Relaxed point defects in Ag2CuSbS4 (I-42m)

Each is one defect in a periodic cell, named by the atoms that it adds and removes. Nearby atoms may have rearranged, and its site needn't be the most stable one. Unless it was free, the lattice is the bulk crystal's, which may come from another functional.

One S vacancy (Ag12Cu6S23Sb6), relaxed in r2SCAN:
47
Lattice="8.1773 2.7258 6.0248 -2.7258 -8.1773 6.0248 13.6288 2.7258 -6.0248" pbc="T T T"
S 12.291 1.333 -4.666
S 14.956 1.256 -1.353
S 17.682 4.169 -1.357
S 6.789 -1.298 -1.312
S 12.332 -1.347 -1.268
S 9.596 1.267 -1.312
Sb 8.182 -2.744 0.008
Cu 11.024 0.011 0.019
Cu 5.497 0.132 -0.022
Sb 13.64 2.728 0.027
Sb 13.491 -2.897 0.256
S 9.688 -1.356 1.324
S 15.054 -1.344 1.326
S 4.103 -1.197 1.278
S 17.651 1.292 1.332
S 6.739 -4.118 1.367
S 6.836 1.327 1.395
S 12.24 1.365 1.412
Ag 5.381 -2.633 2.941
Ag 8.067 -5.559 2.959
Ag 2.67 -5.373 3.014
Ag 0.007 -2.896 2.99
Ag 16.364 -2.675 3.002
Ag 8.296 -0.043 3.002
Ag 13.765 0.017 2.973
Ag 19.198 0.158 3.027
Ag 16.36 2.718 3.005
Ag 11.028 2.953 3.008
Ag 10.517 -2.398 3.342
Ag 3.03 -0.372 3.275
S 9.427 -4.165 4.649
S 4.08 -4.027 4.64
S 6.847 -1.396 4.621
S 17.818 -1.352 4.631
S 9.556 1.497 4.595
S 1.419 -6.718 4.727
S 12.354 -1.327 4.656
Cu 7.801 2.346 5.632
Sb 5.466 -5.447 6.012
Cu 2.704 -2.772 5.983
Cu 8.144 -2.761 5.951
Cu 13.597 -2.719 6.019
Sb 5.42 -0.037 6.012
Sb 10.878 0.036 6.003
S 9.482 -1.439 7.295
S 6.836 -4.014 7.372
S 12.301 -4.017 7.401

One interstitial H atom (Ag12Cu6HS24Sb6, charge +1), loosely relaxed in r2SCAN:
49
Lattice="-2.7258 8.1773 6.0248 -2.7258 -8.1773 6.0248 8.1773 2.7258 6.0248" pbc="T T T"
Ag -0.346 2.966 3.306
S -1.451 -4.009 4.566
S 1.248 -1.574 4.718
S -1.532 1.308 4.679
S 4.051 1.419 4.663
S 1.418 4.095 4.673
Cu -2.677 -2.682 5.988
Sb -0.012 0.013 6.033
Cu 2.702 2.731 6.012
Sb -0.054 5.469 5.999
S -1.38 -6.782 7.222
S 1.316 6.982 7.318
S 1.432 -4.064 7.393
S -1.392 -1.399 7.389
S 4.054 -1.365 7.368
S 1.423 1.385 7.37
S 6.832 1.456 7.35
S -1.35 4.003 7.368
S 3.976 4.127 7.379
Ag 5.312 2.699 8.948
Ag -2.781 5.416 8.875
Ag 0.026 -2.712 9.008
Ag 5.373 -2.747 9.016
Ag -2.736 0.005 9.017
Ag 2.736 0.007 9.042
Ag 0.112 2.741 9.042
Ag 2.681 5.637 8.992
Ag 0.379 7.608 9.514
S 4.046 -4.155 10.626
S -4.166 -1.309 10.644
S -1.3 1.322 10.64
S 1.315 -1.31 10.668
S 4.129 1.314 10.695
S 1.363 4.165 10.676
S 4.153 6.794 10.685
Sb -2.638 2.881 11.878
Sb 2.699 -2.737 12.026
Cu 0.056 0.068 12.011
Sb 2.743 2.743 12.043
Sb 2.748 8.194 12.038
Cu 0.036 5.45 12.067
Cu 5.42 5.463 12.061
S 4.248 -1.413 13.332
H -3.098 0.476 13.431
S 1.414 1.278 13.408
S 4.107 4.132 13.425
Ag 2.863 -0.128 14.997
Ag 0.003 2.616 14.985
Cu 2.679 2.762 17.975

One interstitial H atom (Ag12Cu6HS24Sb6, charge -1), loosely relaxed in r2SCAN:
49
Lattice="-2.7258 8.1773 6.0248 -2.7258 -8.1773 6.0248 8.1773 2.7258 6.0248" pbc="T T T"
Ag 0.078 2.649 2.954
S 4.048 1.41 4.65
S 1.414 4.046 4.627
S 1.365 -1.452 4.71
S -1.419 1.439 4.652
Sb -0.064 -5.366 5.947
Sb -0.039 -0.003 6.002
Sb 5.443 0.029 6.033
Cu 2.715 2.734 5.994
Sb 0.039 5.439 6.017
Cu 2.634 -2.795 6.075
S 3.951 -1.343 7.316
S 6.864 1.471 7.312
S 4.089 4.045 7.338
S -1.251 -6.901 7.433
S -1.4 -1.427 7.38
S 1.355 1.423 7.351
S -1.359 4.015 7.368
S 1.431 6.788 7.427
S 1.463 -4.188 7.455
Ag -2.571 5.481 8.937
Ag 0.084 -2.777 8.986
Ag 2.665 0.07 9.048
Ag 5.449 2.734 9.043
Ag 2.771 5.363 9.044
Ag -2.586 0.045 9.101
Ag -0.093 2.625 9.1
Ag 0.028 8.096 9.104
H 5.494 -0.034 9.275
S 6.216 -0.779 10.1
S 4.264 -4.111 10.735
S -4.09 -1.333 10.68
S 1.34 -1.342 10.707
S 3.997 1.456 10.742
S 1.237 4.193 10.674
S 4.105 6.769 10.702
S -1.262 1.263 10.825
Sb 2.789 -2.724 12.03
Cu -5.306 0.025 12.074
Cu 0.033 -0.05 12.14
Cu 5.392 0.078 12.052
Sb 2.613 2.822 12.099
Cu 5.419 5.465 12.053
S 4.177 -1.317 13.407
S 4.169 4.087 13.438
S 1.359 1.295 13.463
Ag 2.593 5.319 14.892
Ag 2.771 -0.048 15.099
Ag 0.12 2.719 15.164

One interstitial H atom (Ag12Cu6HS24Sb6, charge -3), loosely relaxed in r2SCAN:
49
Lattice="-2.7258 8.1773 6.0248 -2.7258 -8.1773 6.0248 8.1773 2.7258 6.0248" pbc="T T T"
Ag 0.183 2.743 2.924
S -1.39 1.395 4.485
S 1.408 -1.434 4.662
S 4.022 1.406 4.725
S 1.359 4.092 4.706
Sb -0.045 -0.007 5.955
Cu 2.68 2.777 6.019
Cu -2.564 8.118 6.048
Sb 0.022 5.419 6.301
S 3.97 -1.364 7.343
S 1.339 1.402 7.347
S 6.845 1.459 7.345
S 4.091 4.061 7.337
S -1.224 -6.922 7.415
S 1.476 -4.206 7.41
S -1.374 -1.418 7.396
S -1.62 3.809 7.372
S 1.672 6.934 7.383
Ag 0.009 -2.907 8.978
Ag -2.729 0.066 9.044
Ag -2.575 5.389 8.995
Ag 0.173 8.073 9.046
Ag 2.789 0.21 9.062
Ag 5.272 2.624 9.076
Ag -0.124 2.708 9.055
Ag 2.656 5.332 9.054
H 5.442 0.059 9.386
S 6.175 -0.69 10.229
S 1.45 -1.426 10.543
S 4.093 6.8 10.61
S 4.287 -4.183 10.693
S -3.988 -1.376 10.731
S 1.235 4.123 10.67
S -1.227 1.206 10.751
S 3.86 1.578 10.908
Cu 5.452 5.424 11.762
Cu 0.159 -0.151 11.876
Sb -2.755 2.761 11.878
Sb 2.827 -2.757 11.998
Cu -0.056 5.384 12.046
Sb 2.735 8.169 12.053
Cu 5.256 0.203 12.157
Sb 2.527 2.929 12.431
S 4.135 -1.323 13.435
S 1.157 1.076 13.451
S 4.387 4.38 13.46
Ag 2.738 5.373 15.005
Ag 2.777 0.175 15.1
Ag 0.097 2.621 15.148

One interstitial H atom (Ag12Cu6HS24Sb6, charge -2, atomic moments summing to 0.7 μB), loosely relaxed in r2SCAN:
49
Lattice="-2.7258 8.1773 6.0248 -2.7258 -8.1773 6.0248 8.1773 2.7258 6.0248" pbc="T T T"
Ag 0.105 2.682 2.921
S -1.413 1.431 4.578
S 1.397 4.052 4.636
S 1.39 -1.424 4.696
S 4.028 1.406 4.697
Cu 2.665 -2.792 6.032
Sb -0.05 0.003 5.974
Sb 5.443 0.004 6.032
Cu 2.688 2.757 6.012
Sb 0.041 5.44 6.091
S 3.964 -1.371 7.337
S 6.848 1.465 7.328
S 4.098 4.041 7.334
S -1.24 -6.911 7.417
S 1.482 -4.192 7.426
S -1.39 -1.432 7.372
S 1.335 1.412 7.354
S -1.458 3.986 7.351
S 1.52 6.842 7.405
Ag 0.061 -2.823 8.97
Ag 2.729 0.132 9.049
Ag 2.735 5.328 9.028
Ag -2.573 5.465 8.982
Ag -2.58 0.038 9.099
Ag -0.169 2.643 9.054
Ag 5.365 2.67 9.075
Ag 0.098 8.097 9.075
H 5.462 0.03 9.333
S 6.197 -0.723 10.174
S 1.388 -1.379 10.634
S 1.185 4.18 10.585
S 4.267 -4.143 10.696
S -4.05 -1.339 10.686
S 4.085 6.746 10.683
S -1.212 1.229 10.827
S 3.888 1.542 10.821
Sb -2.767 2.794 11.909
Sb 2.805 -2.743 12.003
Cu 5.447 5.443 11.963
Cu 0.131 -0.103 12.077
Cu -5.31 -0.009 12.069
Cu 5.282 0.165 12.093
Sb 2.527 2.925 12.253
S 4.152 -1.317 13.41
S 1.294 1.158 13.513
S 4.327 4.197 13.487
Ag 2.713 5.347 14.946
Ag 2.78 -0.016 15.142
Ag 0.101 2.65 15.152

One interstitial H atom (Ag12Cu6HS24Sb6, atomic moments summing to 0.7 μB), loosely relaxed in r2SCAN:
49
Lattice="-2.7258 8.1773 6.0248 -2.7258 -8.1773 6.0248 8.1773 2.7258 6.0248" pbc="T T T"
H 1.989 0.489 1.836
Ag -0.051 2.767 3.197
S -1.359 -4.034 4.632
S 4.064 1.407 4.639
S 1.271 -1.534 4.676
S -1.487 1.369 4.693
S 1.453 4.11 4.66
Sb -0.04 5.485 5.949
Cu -2.671 -2.732 6.003
Sb -0.019 0.001 6.012
Sb 5.442 -0.009 6.034
Cu 2.73 2.728 5.998
S 1.503 -3.966 7.347
S 1.471 1.344 7.334
S -1.342 4.026 7.337
S 1.325 7.008 7.256
S -1.414 -1.371 7.388
S 4.049 -1.426 7.371
S 6.802 1.411 7.365
S 4.026 4.107 7.368
S -1.822 -6.948 7.457
Ag -2.773 5.392 8.891
Ag 2.706 5.662 8.914
Ag 0.031 -2.72 8.954
Ag -2.71 0.092 9.043
Ag 5.378 2.739 8.999
Ag 0.192 2.783 8.95
Ag 5.43 -2.698 9.104
Ag 2.765 -0.04 9.062
Ag 0.422 7.6 9.457
S -1.208 1.407 10.536
S 4.048 -4.168 10.627
S -4.168 -1.301 10.598
S 1.396 4.195 10.622
S 1.299 -1.317 10.678
S 4.146 1.316 10.697
S 4.137 6.789 10.688
Sb 2.723 -2.716 12.004
Cu 0.038 0.138 11.953
Sb -2.655 2.723 12.037
Sb 2.748 2.759 12.01
Cu 0.07 5.484 11.988
Cu 5.411 5.463 12.061
S 4.198 -1.379 13.365
S 1.389 1.323 13.377
S 4.087 4.152 13.428
Ag 2.776 -0.085 14.995
Ag -0.06 2.675 14.954
Cu 2.624 2.656 17.943
